Relaxed structures: amorphous SiO2/HfO2 with an oxide layer of 75% W and 25% Th

Each slab has the added oxide between SiO2 below and HfO2 above. Learned potentials melted, quenched and relaxed it. DFT then relaxed only its middle, for up to 12 steps.

A slab (Hf24O118Si24Th2W6), relaxed in r2SCAN:
174
Lattice="10.5 0 0 0 10.5 0 0 0 30" pbc="T T F"
O 6.755 5.609 5.017
O 3.919 6.022 5.008
O 9.316 6.219 5.025
O 10.026 8.776 5.024
O 8.464 3.611 5.192
O 1.366 6.71 5.19
O 8.96 0.891 5.406
Si 8.218 5.173 5.591
Si 10.4 7.28 5.592
O 2.693 2.35 5.704
Si 5.292 5.45 5.691
O 5.055 3.831 5.758
O 0.951 0.298 5.872
Si 9.948 10.167 5.874
Si 2.692 6.386 6.042
Si 8.991 2.382 6.111
O 4.995 1.237 6.399
Si 4.161 2.634 6.376
O 0.071 2.704 6.383
Si 1.38 1.749 6.47
O 3.12 7.67 6.936
O 5.299 9.043 7.01
O 2.547 5.173 7.135
O 5.401 6.365 7.058
O 8.339 5.241 7.21
O 10.437 7.407 7.223
O 9.418 9.768 7.372
Si 5.199 0.071 7.525
O 8.08 2.36 7.465
Si 4.609 7.704 7.593
O 3.86 3.095 7.898
O 1.715 1.569 8.033
O 6.625 0.3 8.232
Si 9.597 8.398 8.222
O 3.906 0.121 8.503
Si 3.162 4.442 8.463
O 8.208 7.57 8.491
Si 8.342 5.941 8.651
Si 7.573 1.491 8.759
Si 2.648 0.845 9.14
O 4.918 7.579 9.19
O 6.907 5.556 9.311
O 4.327 5.116 9.367
O 1.954 4.316 9.539
O 8.792 0.817 9.551
O 9.55 5.576 9.625
O 10.08 8.988 9.655
Si 5.481 6.156 9.796
O 6.723 2.333 9.877
O 3.138 2.006 10.112
O 2.054 10.187 10.103
Si 9.485 10.245 10.524
Si 1.858 4.544 11.154
Si 9.795 5.694 11.246
O 0.077 0.625 11.342
O 5.742 6.29 11.407
Si 6.399 2.349 11.474
O 0.284 4.432 11.565
O 2.426 6.005 11.567
Si 1.52 10.465 11.623
Si 3.362 2.11 11.692
O 0.079 7.018 11.669
O 8.534 9.63 11.685
O 4.923 1.899 11.938
O 2.772 3.551 12.044
O 6.576 3.841 12.007
O 8.366 5.688 11.991
O 7.345 1.34 12.298
Si 6.81 5.396 12.281
O 2.525 0.939 12.427
O 1.296 9.125 12.446
W 1.718 7.332 12.721
Si 7.79 10.394 12.897
O 3.458 7.781 13.172
O 6.674 9.423 13.48
O 6.458 5.781 13.817
O 8.748 0.485 14.174
O 1.138 6.739 14.196
Th 5.295 7.929 14.409
O 2.429 4.204 14.706
O 7.748 3.412 14.918
O 1.576 10.021 15
W 7.94 1.678 15.359
O 6.365 0.944 15.477
O 5.091 3.424 15.485
Hf 6.526 4.926 15.756
W 3.579 4.293 15.959
O 4.558 5.885 15.988
O 4.708 9.095 16.044
O 7.048 7.034 16.068
O 9.587 8.417 16.388
W 1.908 0.133 16.557
O 3.529 0.918 16.687
O 0.838 1.511 16.961
O 8.519 1.734 17.008
Hf 5.328 0.108 17.22
W 8.237 7.896 17.277
O 2.845 3.683 17.461
O 6.994 4.501 17.614
O 7.067 9.387 17.612
O 5.907 1.906 17.859
O 1.771 9.401 17.889
O 8.566 6.293 18.054
Hf 7.372 2.617 18.82
O 0.928 5.048 18.932
Th 1.2 2.675 19.002
O 9.369 3.35 19.231
O 8.683 8.374 19.229
O 5.103 10.265 19.236
O 3.24 6.905 19.349
Hf 7.052 5.787 19.403
O 6.001 7.481 19.532
O 0.054 0.588 19.581
O 7.722 0.777 19.709
Hf 6.981 9.405 19.829
O 6.213 4.012 19.897
O 0.837 7.633 19.914
Hf 1.505 9.69 19.897
O 2.64 0.984 19.951
W 1.878 5.97 20.134
O 2.783 4.066 20.203
O 8.463 5.908 20.809
Hf 4.274 0.43 20.98
Hf 4.422 7.55 21.021
Hf 9.598 7.735 21.033
Hf 9.271 0.763 21.131
Hf 4.536 4.169 21.137
O 3.109 9.175 21.069
Hf 9.395 3.996 21.165
O 0.337 2.519 21.448
O 8.316 9.37 21.415
O 5.057 2.263 21.475
O 8.181 2.514 21.476
O 0.445 5.781 21.526
O 5.661 5.888 21.52
O 5.639 9.326 21.523
O 3.1 6.012 21.634
O 0.316 9.45 21.572
O 4.452 0.624 23.203
O 9.702 0.629 23.201
O 4.455 4.125 23.204
O 9.705 4.13 23.203
O 4.457 7.63 23.206
O 9.709 7.622 23.204
O 1.727 0.624 23.397
O 6.976 0.625 23.4
O 1.73 4.125 23.399
O 6.98 4.126 23.398
O 1.735 7.624 23.398
O 6.982 7.623 23.399
Hf 0.613 2.375 23.684
Hf 5.862 2.376 23.687
Hf 0.615 5.875 23.688
Hf 5.866 5.874 23.688
Hf 0.615 9.373 23.684
Hf 5.863 9.373 23.688
Hf 3.198 0.623 24.786
Hf 8.447 0.625 24.785
Hf 3.198 4.122 24.788
Hf 8.45 4.125 24.787
Hf 3.201 7.623 24.789
Hf 8.452 7.624 24.788
O 2.049 2.372 25.213
O 4.489 2.374 25.156
O 7.299 2.376 25.215
O 9.74 2.377 25.153
O 2.051 5.875 25.217
O 4.492 5.872 25.157
O 7.303 5.874 25.216
O 9.743 5.874 25.159
O 2.05 9.373 25.213
O 4.492 9.375 25.161
O 7.301 9.373 25.214
O 9.742 9.377 25.152

A slab (Hf24O118Si24Th2W6), relaxed in r2SCAN:
174
Lattice="10.5 0 0 0 10.5 0 0 0 31" pbc="T T F"
O 9.346 1.275 5.543
O 10.116 6.56 5.528
O 10.09 9.16 5.458
O 9.196 4.045 5.674
O 2.081 8.043 5.768
Si 0.441 7.893 6.04
O 7.469 5.895 6.208
Si 9.2 10.285 6.234
Si 9.087 5.543 6.319
O 7.614 9.796 6.331
O 4.703 9.292 6.358
O 5.853 1.203 6.525
Si 9.341 2.633 6.463
O 4.55 5.86 6.515
Si 3.198 8.731 6.84
Si 6.062 10.117 6.87
O 5.995 3.833 6.986
Si 6.083 5.442 6.982
O 8.076 2.392 7.443
O 0.166 2.857 7.365
O 2.293 9.936 7.434
Si 6.465 2.39 7.468
O 10.027 10.475 7.639
Si 3.392 6.002 7.716
O 0.282 7.858 7.681
O 1.754 5.787 7.783
O 9.614 5.577 7.896
O 3.493 7.612 7.993
Si 1.002 10.329 8.334
O 6.267 6.156 8.425
Si 0.398 6.431 8.492
O 6.15 9.936 8.486
O 3.85 4.76 8.686
O 1.461 1.271 8.915
Si 0.568 2.601 8.907
O 6.029 2.026 8.985
O 1.483 3.752 9.525
O 0.834 9.428 9.643
Si 6.16 0.545 9.665
O 9.665 2.38 9.682
Si 2.97 4.213 9.962
Si 6.768 6.326 10.031
O 0.258 6.61 10.055
O 8.165 7.222 10.235
O 7.67 0.459 10.304
O 4.83 0.26 10.55
O 3.802 3.047 10.709
Si 8.891 1.461 10.767
O 7.066 4.885 10.778
O 5.577 7.085 10.882
O 2.691 5.403 11.023
Si 9.613 7.258 11.017
Si 0.64 9.869 11.18
O 10.107 0.602 11.443
O 8.088 2.505 11.678
O 10.252 8.587 11.7
O 2.18 10.181 11.679
Si 3.813 10.451 11.807
Si 7.242 3.824 12.026
Si 4.232 2.876 12.279
O 9.515 6.267 12.281
O 0.043 3.496 12.411
Si 5.009 7.555 12.354
O 4.435 9.07 12.386
O 5.777 3.324 12.49
O 3.968 1.322 12.694
Si 2.776 5.406 12.65
O 3.829 6.598 12.942
O 3.328 3.942 13.113
O 8.159 4.442 13.244
W 10.039 4.832 13.308
O 1.318 5.619 13.357
O 6.251 7.446 13.402
Si 6.27 6.947 14.942
O 5.966 5.338 14.976
O 10.085 4.513 15.203
O 6.922 2.844 15.64
O 7.673 7.183 15.689
O 5.02 7.639 15.745
O 4.121 3.421 15.986
W 5.682 4.022 16.284
O 1.339 9.756 16.398
O 5.026 1.062 16.638
O 7.893 9.866 16.7
W 10.351 4.802 17.005
O 10.056 1.195 17.194
O 2.735 6.878 17.152
Th 7.602 1.392 17.321
O 1.509 4.364 17.382
O 5.169 5.617 17.42
O 9.824 6.453 17.354
Hf 8.184 8.07 17.383
W 4.366 7.253 17.482
O 3.868 9.246 17.615
W 0.727 0.01 17.782
O 9.299 3.695 17.909
O 6.211 3.356 17.994
W 4.333 0.433 18.089
O 2.444 1.029 18.116
O 6.262 8.057 18.104
O 9.947 9.124 18.182
O 6.108 0.184 18.703
O 4.432 1.941 19.49
Th 2.488 3.374 19.497
O 4.089 7.304 19.515
O 8.164 7.51 19.618
O 0.566 2.146 19.738
O 7.897 2.143 19.705
O 1.07 10.043 19.801
O 4.44 4.592 19.886
O 0.623 4.763 19.85
O 7.819 4.719 19.97
O 0.966 7.501 19.975
Hf 6.319 8.854 19.977
O 4.266 9.874 20.032
Hf 6.156 3.493 20.067
O 8.053 9.935 20.052
Hf 9.52 3.465 20.206
Hf 9.762 8.669 20.268
Hf 2.637 8.595 20.359
Hf 4.375 6.002 21.347
O 6.104 7.277 21.287
Hf 0.849 0.931 21.411
Hf 4.362 0.872 21.425
Hf 7.838 0.9 21.419
O 2.626 1.987 21.384
Hf 0.879 6.037 21.417
Hf 7.867 6.159 21.365
O 6.071 2.058 21.532
O 9.549 2.04 21.711
O 2.581 4.756 21.738
O 9.607 7.232 21.701
O 6.104 4.78 21.849
O 2.746 7.257 21.775
O 6.135 10.037 21.825
O 9.596 4.729 21.868
O 2.569 9.991 21.901
O 9.788 9.994 21.85
O 4.38 0.65 23.522
O 0.869 0.655 23.518
O 7.88 0.654 23.52
O 0.864 5.903 23.515
O 4.38 5.899 23.517
O 7.868 5.905 23.518
O 0.869 3.379 23.708
O 4.372 3.373 23.706
O 7.87 3.378 23.71
O 0.875 8.629 23.704
O 4.377 8.626 23.71
O 7.876 8.628 23.715
Hf 2.621 4.493 23.996
Hf 6.121 4.497 24.001
Hf 9.619 4.497 23.999
Hf 2.626 9.745 24.001
Hf 6.128 9.745 24.004
Hf 9.625 9.749 24.002
Hf 0.87 1.912 25.1
Hf 4.373 1.912 25.101
Hf 7.872 1.912 25.101
Hf 0.872 7.163 25.095
Hf 4.375 7.159 25.098
Hf 7.874 7.159 25.102
O 2.623 0.62 25.468
O 6.129 0.621 25.473
O 9.626 0.621 25.475
O 2.622 3.061 25.526
O 6.119 3.063 25.53
O 9.62 3.063 25.528
O 2.622 5.87 25.46
O 6.123 5.87 25.474
O 9.619 5.871 25.47
O 2.623 8.31 25.526
O 6.123 8.311 25.532
O 9.628 8.312 25.528

A slab (Hf24O118Si24Th2W6), relaxed in r2SCAN:
174
Lattice="10.5 0 0 0 10.5 0 0 0 30" pbc="T T F"
O 8.869 8.301 5.006
O 10.175 5.834 5.128
O 0.759 0.532 5.264
O 0.396 3.266 5.309
O 6.502 7.397 5.253
O 6.655 10.052 5.256
O 6.299 2.237 5.393
O 8.28 4 5.408
O 0.887 8.255 5.568
Si 10.03 7.358 5.694
Si 7.415 8.677 5.651
Si 9.808 4.388 5.802
O 5.803 4.938 5.806
Si 6.811 3.659 5.999
Si 0.844 1.93 6.114
Si 6.358 0.833 6.237
Si 0.954 9.727 6.25
Si 6.037 6.415 6.449
O 2.39 1.992 6.677
O 2.43 9.941 6.918
O 4.859 0.7 6.954
O 7.738 0.859 7.136
O 4.779 7.23 7.091
O 10.222 1.77 7.314
O 9.678 7.114 7.257
O 7.6 8.695 7.293
O 10.159 9.803 7.271
Si 3.263 0.778 7.388
O 9.866 4.404 7.417
O 6.827 3.411 7.596
O 7.197 6.24 7.607
Si 9.21 0.554 7.783
Si 8.287 7.394 8.026
O 2.878 5.903 8.158
O 4.265 3.652 8.415
Si 3.914 7.117 8.434
Si 5.827 3.389 8.841
O 1.576 3.729 8.795
Si 0.115 4.439 8.818
O 3.141 0.928 9
Si 2.99 4.498 8.972
O 3.017 8.328 9.043
O 0.414 5.966 9.222
O 8.974 0.336 9.374
O 5.932 1.935 9.517
O 8.741 7.492 9.572
O 4.907 6.712 9.664
O 6.38 4.445 9.935
O 9.607 3.881 9.976
Si 10.165 6.975 10.223
O 3.295 4.847 10.545
Si 2.358 8.38 10.549
Si 2.948 0.839 10.613
O 0.763 8.088 10.552
Si 8.733 0.364 10.982
Si 4.204 6.128 11.025
Si 5.853 1.573 11.096
O 1.857 1.955 11.104
O 2.411 9.89 11.068
O 4.404 0.915 11.336
O 7.181 0.692 11.374
Si 9.444 4.491 11.48
O 9.804 6.073 11.523
O 3.19 7.322 11.498
O 9.751 1.463 11.575
Si 6.393 4.382 11.557
O 9.057 9.46 11.748
O 5.852 2.926 12.001
O 5.374 5.582 12.029
O 7.936 4.435 12.057
Si 0.608 2.133 12.161
O 0.057 3.72 12.412
O 1.075 1.579 13.562
W 9.15 8.925 13.581
O 10.238 7.53 13.821
O 7.581 8.489 14.099
O 2.521 5.555 14.272
O 9.664 10.288 14.568
Th 0.264 5.396 14.997
O 1.849 9.667 15.213
O 8.558 5.732 15.305
O 4.102 3.075 15.598
O 1.431 3.584 15.557
W 3.423 4.754 15.607
Th 0.972 1.335 15.723
O 6.412 1.653 15.745
O 4.858 5.848 15.724
O 9.327 1.994 16.294
O 0.734 7.278 16.306
W 1.616 8.738 16.7
O 3.372 8.176 16.836
W 7.737 1.344 16.913
O 7.004 4.437 17.131
W 8.172 5.676 17.076
O 3.242 0.687 17.183
Hf 4.792 1.944 17.182
O 10.041 5.016 17.24
O 2.743 5.207 17.168
O 7.122 7.187 17.155
O 0.262 10.021 17.191
O 7.357 10.12 17.157
Hf 5.115 7.258 17.27
O 6.721 2.134 18.182
O 4.334 3.291 18.566
O 5.299 8.706 18.721
O 1.674 8.82 18.744
O 4.693 6.171 18.831
O 8.717 0.957 18.918
O 8.873 6.234 18.904
O 1.286 3.669 18.989
O 8.846 3.712 18.997
O 5.011 0.753 19.071
O 1.493 0.869 19.135
O 8.569 8.925 19.142
O 1.361 6.085 19.209
Hf 3.238 10.264 19.233
Hf 3.094 4.834 19.278
Hf 6.868 10.035 19.308
Hf 10.28 10.09 19.315
W 10.244 4.78 19.419
Hf 5.054 2.354 20.495
Hf 8.39 2.351 20.511
Hf 5.132 7.397 20.529
Hf 8.462 7.447 20.542
Hf 1.667 7.561 20.536
Hf 1.488 2.257 20.578
O 3.387 8.683 20.587
O 6.686 3.37 20.719
O 10.432 8.574 20.715
O 3.228 3.443 20.781
O 6.726 8.697 20.81
O 3.248 0.891 20.95
O 6.848 0.858 20.91
O 10.277 3.486 20.894
O 10.247 0.881 20.978
O 10.102 5.965 20.96
O 3.301 6.126 20.963
O 6.78 6.227 20.958
O 1.512 2.007 22.628
O 5.016 2.002 22.628
O 8.52 2.006 22.632
O 1.516 7.258 22.64
O 5.018 7.253 22.637
O 8.523 7.255 22.636
O 1.519 4.73 22.836
O 5.015 4.726 22.826
O 8.52 4.729 22.831
O 1.52 9.977 22.828
O 5.021 9.975 22.822
O 8.524 9.978 22.826
Hf 3.27 0.592 23.108
Hf 6.772 0.593 23.111
Hf 10.271 0.597 23.114
Hf 3.268 5.844 23.124
Hf 6.768 5.843 23.117
Hf 10.27 5.847 23.125
Hf 1.517 3.255 24.218
Hf 5.016 3.255 24.213
Hf 8.518 3.257 24.218
Hf 1.52 8.511 24.223
Hf 5.021 8.509 24.218
Hf 8.522 8.509 24.219
O 3.266 1.962 24.579
O 6.767 1.962 24.584
O 10.268 1.964 24.589
O 6.764 4.404 24.641
O 3.27 7.216 24.594
O 6.773 7.213 24.589
O 10.269 7.217 24.598
O 3.273 9.658 24.642
O 6.771 9.656 24.64
O 10.271 9.66 24.646
O 3.269 4.403 24.651
O 10.267 4.406 24.65

A slab (Hf24O118Si24Th2W6), relaxed in r2SCAN:
174
Lattice="10.5 0 0 0 10.5 0 0 0 30" pbc="T T F"
O 4.819 0.511 5.029
O 2.461 5.691 5.193
O 5.513 8.206 5.181
O 7.657 6.452 5.334
O 1.726 8.403 5.296
O 7.354 10.024 5.297
O 10.147 10.12 5.269
O 2.208 0.648 5.357
O 3.628 3.132 5.383
O 5.112 5.533 5.37
O 10.402 6.494 5.563
Si 5.764 9.775 5.624
Si 3.611 1.467 5.706
Si 3.704 4.766 5.795
Si 6.106 6.777 5.773
Si 1.471 6.856 5.83
Si 1.202 9.896 5.776
Si 8.765 9.824 6.114
Si 8.962 6.721 6.305
O 8.879 8.307 6.71
O 5.441 9.821 7.231
O 8.666 0.412 7.303
O 3.866 1.414 7.306
O 3.632 4.993 7.416
O 1.766 6.825 7.439
O 6.324 6.992 7.378
O 1.096 9.805 7.38
O 8.414 3.063 7.451
O 8.94 5.704 7.584
Si 5.03 0.634 8.123
Si 7.987 1.631 8.1
O 6.371 1.542 8.173
Si 3.048 6.274 8.261
Si 8.961 4.293 8.381
O 4.09 7.516 8.459
O 0.63 1.461 8.643
O 0.04 3.918 8.742
Si 5.677 7.404 8.773
Si 0.975 10.407 8.858
O 6.421 8.625 9.537
O 4.757 0.279 9.631
O 8.537 1.417 9.596
Si 0.842 2.776 9.551
O 7.876 4.252 9.647
O 2.456 3.008 9.683
O 2.318 10.345 9.711
O 2.597 5.851 9.773
O 5.839 6.161 9.806
O 10.45 9.598 9.8
O 5.276 3.235 10.432
Si 3.547 0.135 10.673
Si 3.663 3.015 10.823
Si 6.849 3.71 10.841
O 10.489 2.592 10.945
Si 9.054 1.796 11.073
O 8.568 8.577 11.095
Si 6.995 8.832 11.052
Si 9.884 9.468 11.312
Si 2.843 5.753 11.378
Si 5.754 6.226 11.423
O 3.514 1.546 11.507
O 7.785 2.642 11.668
O 3.711 9.439 11.699
O 3.13 4.204 11.791
O 4.216 6.482 11.813
O 9.432 0.433 11.876
O 6.531 4.909 11.907
O 6.425 10.066 11.883
O 6.418 7.59 11.988
O 1.678 6.465 12.233
O 0.344 8.717 12.382
Si 1.292 7.696 13.226
Th 4.997 9.286 13.415
O 2.502 8.468 13.969
O 5.091 7.031 14.236
O 5.159 0.934 14.497
O 1.062 4.539 14.5
O 0.538 7.102 14.612
O 7.165 9.102 14.68
O 7.247 5.663 14.938
O 2.689 0.282 15.511
O 9.884 9.673 15.634
W 0.759 5.522 15.85
W 4.101 1.26 15.89
W 4.605 6.803 15.887
O 3.42 2.892 16.009
O 2.687 6.263 16.148
W 8.237 9.214 16.075
O 4.751 4.99 16.167
O 9.472 5.164 16.272
O 4.038 8.489 16.263
Th 1.667 8.822 16.263
W 7.691 5.674 16.564
O 8.441 7.556 16.792
O 6.103 6.985 17.041
O 1.273 4.21 17.167
O 6.953 4.158 17.195
O 0.586 7.142 17.249
O 7.515 10.431 17.166
O 4.915 0.749 17.384
Hf 3.354 4.411 17.44
O 1.068 0.199 17.669
O 4.281 3.073 18.621
O 2.38 8.545 18.726
O 9.986 2.036 18.946
O 4.798 5.61 18.872
O 4.983 8.986 18.933
Hf 6.225 0.113 18.967
O 2.246 5.431 19.034
O 7.439 5.716 19.009
O 7 2.09 19.107
O 10.156 5.533 19.117
O 7.461 8.917 19.125
O 1.928 2.081 19.233
Hf 6.129 3.955 19.203
W 0.649 0.56 19.336
Hf 0.805 7.284 19.289
Hf 6.084 7.33 19.336
O 10.371 9.221 19.255
Hf 0.72 3.846 19.371
O 4.511 0.525 20.272
Hf 3.462 9.044 20.319
Hf 8.501 2.093 20.531
Hf 3.542 2.264 20.48
Hf 3.515 5.609 20.602
Hf 8.733 5.601 20.585
Hf 8.765 9.08 20.61
O 1.906 0.1 20.743
O 9.78 0.452 20.787
O 9.779 3.742 20.802
O 4.61 7.34 20.773
O 9.825 7.335 20.793
O 7.268 0.285 20.919
O 4.7 3.89 20.886
O 7.296 3.895 20.935
O 2.042 3.883 20.994
O 2.069 7.287 20.97
O 7.289 7.276 21.039
O 3.159 2.071 22.632
O 3.155 5.57 22.632
O 8.407 5.575 22.649
O 3.161 9.084 22.633
O 8.412 2.072 22.65
O 8.416 9.081 22.651
O 0.63 2.072 22.837
O 5.886 2.074 22.842
O 0.627 5.571 22.833
O 5.882 5.575 22.836
O 0.633 9.073 22.838
O 5.887 9.076 22.841
Hf 1.747 0.324 23.119
Hf 7.001 0.325 23.136
Hf 1.743 3.822 23.116
Hf 6.997 3.824 23.132
Hf 1.742 7.322 23.115
Hf 6.997 7.325 23.133
Hf 4.407 2.073 24.223
Hf 9.664 2.069 24.233
Hf 4.405 5.573 24.221
Hf 9.661 5.57 24.232
Hf 4.409 9.077 24.221
Hf 9.666 9.072 24.233
O 3.116 0.328 24.594
O 8.37 0.324 24.612
O 3.112 3.825 24.589
O 8.366 3.823 24.606
O 0.309 7.318 24.648
O 3.113 7.326 24.584
O 8.367 7.324 24.606
O 0.313 0.321 24.653
O 5.556 0.324 24.655
O 0.309 3.82 24.651
O 5.552 3.826 24.65
O 5.552 7.324 24.652

A slab (Hf24O118Si24Th2W6), relaxed in r2SCAN:
174
Lattice="10.5 0 0 0 10.5 0 0 0 30" pbc="T T F"
O 3.032 5.545 5.016
O 3.666 2.724 5.093
O 1.016 7.548 5.051
O 10.329 9.98 5.241
O 8.821 7.913 5.317
O 6.169 8.656 5.441
O 4.324 0.111 5.477
O 1.853 0.997 5.624
O 9.912 2.078 5.737
O 6.963 6.157 5.681
Si 2.386 6.914 5.698
O 3.54 8.05 5.679
Si 10.304 8.427 5.719
Si 3.625 4.202 5.782
Si 3.38 1.358 5.944
Si 7.364 7.682 5.985
Si 4.714 9.126 6.022
Si 0.332 0.782 6.06
O 5.187 4.408 6.15
O 7.902 3.769 6.169
O 10.488 4.592 6.461
Si 6.7 4.818 6.527
Si 9.413 3.357 6.605
O 2.556 3.998 7.006
O 1.871 6.428 7.182
O 10.494 8.426 7.35
Si 1.29 4.928 7.418
O 3.558 1.579 7.551
O 7.48 7.823 7.584
O 4.841 9.188 7.623
O 0.295 0.471 7.663
O 6.757 5.049 8.138
O 9.469 2.91 8.165
Si 10.331 9.633 8.439
O 4.723 3.605 8.765
O 0.972 4.485 8.933
O 8.818 9.706 8.918
Si 4.13 2.087 8.984
Si 7.741 8.506 9.016
Si 5.066 9.684 9.151
O 5.076 0.795 9.332
Si 5.557 4.899 9.252
Si 10.082 3.777 9.386
O 4.533 6.173 9.494
O 6.508 9.253 9.642
O 0.758 9.178 9.7
O 9.203 5.036 9.853
O 8.084 7.334 10.038
O 4.114 8.773 10.094
O 3.185 2.168 10.299
O 10.179 2.689 10.553
O 6.329 4.558 10.609
Si 3.918 7.243 10.611
Si 9.019 6.317 10.823
O 2.318 7.328 10.934
Si 0.977 8.258 11.035
O 10.342 7.111 11.245
Si 3.183 1.772 11.891
Si 9.448 2.505 11.968
O 7.899 2.998 12.011
Si 7.173 4.45 11.959
O 4.659 6.771 11.987
O 8.241 5.676 12.102
O 4.048 0.367 12.162
O 1.656 1.34 12.182
O 0.856 9.307 12.289
O 9.643 0.982 12.447
O 6.525 9.521 12.696
Si 0.605 0.321 12.843
O 3.74 2.886 12.881
O 10.204 3.631 12.909
O 6.085 4.683 13.146
Si 5.185 6.074 13.355
W 5.266 10.354 13.475
O 5.91 1.396 14.09
O 5.982 7.103 14.283
O 0.687 0.453 14.447
O 4.038 5.524 14.384
W 10.323 4.291 14.615
O 0.469 5.975 14.56
O 4.576 9.342 14.801
Th 4.646 3.221 14.98
O 1.098 3.227 15.128
O 8.579 4.07 15.074
O 3.088 1.58 15.355
O 2.162 7.693 15.473
O 7.842 10.085 15.677
W 1.466 1.189 16.032
Th 4.602 7.303 16
O 8.499 7.255 16.276
W 1.254 6.498 16.382
O 6.308 2.363 16.502
O 6.198 5.1 16.478
O 10.034 1.689 16.668
O 10.295 4.92 16.712
O 1.805 10.192 16.715
Hf 7.941 1.362 16.812
Hf 8.14 5.345 16.765
O 2.652 5.587 16.933
W 8.084 8.895 17.019
O 4.184 3.32 17.286
O 6.238 8.278 17.438
O 9.735 9.486 17.446
O 1.739 2.42 17.617
O 8.278 3.194 17.839
O 0.565 7.329 17.788
O 3.293 8.271 17.77
Hf 6.056 3.678 18.149
O 7.344 0.075 18.151
Hf 10.387 3.129 18.174
O 7.736 5.419 18.716
Hf 3.053 3.626 18.904
O 4.671 5.043 19.004
O 8.257 8.408 18.997
O 1.216 4.54 19.082
O 1.501 10.068 19.109
O 4.506 10.218 19.079
Hf 10.296 8.721 19.357
W 3.041 8.963 19.352
Hf 6.331 8.956 19.532
O 5.455 2.476 19.616
O 10.409 2.071 19.792
O 1.835 7.696 20.077
O 4.444 7.911 20.106
O 2.858 2.103 20.254
O 9.904 7.054 20.389
Hf 8.19 5.918 20.626
Hf 1.156 0.874 20.684
Hf 4.671 1.008 20.666
Hf 1.051 5.811 20.668
Hf 4.932 6.016 20.72
O 6.674 7.285 20.677
O 2.999 5.039 21.043
O 10.229 9.905 20.993
O 2.998 10.128 21.14
O 6.254 10.206 21.055
O 9.89 4.729 21.155
O 6.491 4.788 21.154
O 1.203 0.77 22.782
O 4.71 0.772 22.777
O 8.213 0.766 22.786
O 1.2 6.017 22.783
O 4.709 6.017 22.779
O 8.205 6.016 22.782
O 1.204 3.493 22.971
O 4.707 3.495 22.972
O 8.204 3.488 22.972
O 1.208 8.745 22.974
O 4.712 8.747 22.962
O 8.214 8.742 22.974
Hf 2.954 4.613 23.264
Hf 6.458 4.613 23.266
Hf 9.953 4.612 23.264
Hf 2.961 9.864 23.261
Hf 6.464 9.865 23.261
Hf 9.96 9.865 23.272
Hf 1.206 2.028 24.363
Hf 4.708 2.03 24.361
Hf 8.206 2.028 24.367
Hf 1.205 7.279 24.363
Hf 4.707 7.282 24.356
Hf 8.207 7.277 24.364
O 2.962 0.74 24.728
O 6.458 0.741 24.73
O 9.961 0.739 24.743
O 2.955 5.992 24.729
O 6.458 5.991 24.735
O 9.955 5.988 24.735
O 2.955 3.181 24.791
O 6.455 3.182 24.796
O 9.954 3.18 24.792
O 2.961 8.431 24.785
O 6.456 8.432 24.786
O 9.958 8.43 24.799
